Relaxed structures: Zn0.375Cd0.625Se/Zn0.3125Cd0.125Mg0.5625S0.375Se0.625 on InP(001)

Each layer is strained to the substrate's lattice, and an alloy is one quasirandom cell.

Bulk Zn0.3125Cd0.125Mg0.5625S0.375Se0.625, strained in its (001) plane (2 Cd, 9 Mg, 6 S, 10 Se and 5 Zn atoms), relaxed in r2SCAN+rVV10:
32
Lattice="8.3226 0 0 0 8.3226 0 0 0 11.1565" pbc="T T T"
Mg 4.177 4.222 0.651
Mg 8.319 4.226 0.688
Mg 4.227 8.252 0.694
Cd 8.269 8.262 0.712
S 6.183 8.163 2.146
Se 2.14 0.03 2.157
Se 2.095 4.15 2.192
Se 6.238 4.334 2.16
Cd 6.241 2.022 3.441
Zn 2.101 2.055 3.524
Zn 6.227 6.34 3.614
Mg 2.082 6.298 3.667
Se 0.088 1.995 4.927
S 4.251 6.335 4.921
S 8.222 6.339 4.9
Se 4.089 2.003 4.953
Mg 4.168 4.237 6.215
Mg 8.278 4.232 6.196
Zn 4.246 8.258 6.291
Zn 8.247 8.256 6.281
S 6.249 0.019 7.604
Se 2.064 4.2 7.628
Se 2.083 8.252 7.555
Se 6.228 4.128 7.686
Zn 6.228 1.995 8.926
Mg 2.083 2.041 8.995
Mg 2.092 6.247 9.126
Mg 6.243 6.305 9.065
Se 4.246 2.05 10.402
Se 8.232 2.106 10.367
S 8.316 6.195 10.389
S 4.179 6.26 10.429

A superlattice of the two layers (19 Cd, 13 Mg, 9 S, 39 Se and 16 Zn atoms), relaxed in r2SCAN:
96
Lattice="8.3226 0 0 0 8.3226 0 0 0 34.7849" pbc="T T T"
Cd 4.171 4.2 0.819
Cd 8.309 4.205 0.775
Zn 0.009 8.311 0.759
Cd 4.158 8.306 0.822
Se 6.375 0.12 2.247
Se 1.95 0.083 2.267
Se 2.066 4.076 2.395
Se 6.253 4.063 2.405
Zn 2.038 2.043 3.773
Zn 6.285 2.042 3.791
Cd 2.032 6.282 3.813
Cd 6.299 6.303 3.779
Se 4.158 1.95 5.087
Se 0.004 2.076 5.222
Se 4.174 6.337 5.305
Se 8.316 6.232 5.441
Zn 4.166 0.036 6.641
Zn 0.003 0.043 6.656
Zn 0.002 4.103 6.677
Cd 4.165 4.081 6.669
Se 2.084 0.018 7.981
Se 6.246 0.02 7.984
Se 1.964 4.155 8.13
Se 6.364 4.154 8.132
Cd 2.026 2.03 9.666
Cd 6.3 2.032 9.668
Cd 2.031 6.304 9.672
Cd 6.297 6.303 9.674
Se 4.163 2.065 11.169
Se 4.163 6.254 11.227
Se 0.001 1.948 11.335
Se 0.004 6.378 11.388
Cd 4.17 0.032 12.825
Cd 0.007 4.137 12.798
Cd 4.16 4.126 12.777
Zn 8.321 0.035 12.858
Se 1.985 0.125 14.312
Se 6.344 0.105 14.327
Se 2.095 4.034 14.395
Se 6.234 4.043 14.382
Zn 2.076 2.055 15.849
Zn 6.256 2.067 15.826
Cd 6.247 6.247 15.809
Cd 2.081 6.269 15.774
Se 4.178 2.056 17.208
Se 8.315 2.126 17.207
Se 0.019 6.173 17.374
Se 4.147 6.245 17.382
Mg 4.218 0.023 18.792
Cd 8.288 0.029 18.817
Mg 0.027 4.115 18.838
Mg 4.134 4.12 18.77
Se 6.226 4.285 20.239
S 6.181 8.203 20.228
Se 2.147 0.057 20.281
Se 2.096 4.121 20.347
Cd 6.232 2.018 21.593
Zn 2.094 2.046 21.685
Zn 6.222 6.335 21.653
Mg 2.078 6.303 21.761
S 4.254 6.332 22.987
S 8.212 6.335 22.971
Se 0.077 2.002 23.071
Se 4.085 2.006 23.095
Mg 4.185 4.258 24.304
Mg 8.289 4.255 24.302
Zn 4.24 8.237 24.378
Zn 8.238 8.239 24.376
Se 2.08 8.244 25.641
S 6.236 0.011 25.69
Se 2.081 4.222 25.715
Se 6.232 4.14 25.777
Mg 2.097 2.049 27.047
Zn 6.22 1.994 26.998
Mg 6.226 6.315 27.143
Mg 2.093 6.26 27.22
Se 8.24 2.089 28.416
S 8.303 6.208 28.436
Se 4.241 2.044 28.488
S 4.177 6.262 28.509
Mg 8.298 4.226 29.846
Mg 4.183 4.227 29.879
Mg 4.235 8.241 29.936
Cd 8.27 8.256 29.938
Se 2.058 4.168 31.34
Se 2.137 0.002 31.39
Se 6.261 4.353 31.36
S 6.19 8.154 31.388
Cd 6.254 2.045 32.626
Zn 2.056 2.091 32.662
Mg 2.064 6.248 32.887
Zn 6.258 6.327 32.863
Se 0.095 1.989 34.12
Se 4.053 2.097 34.053
S 4.23 6.251 34.102
S 8.253 6.375 34.183
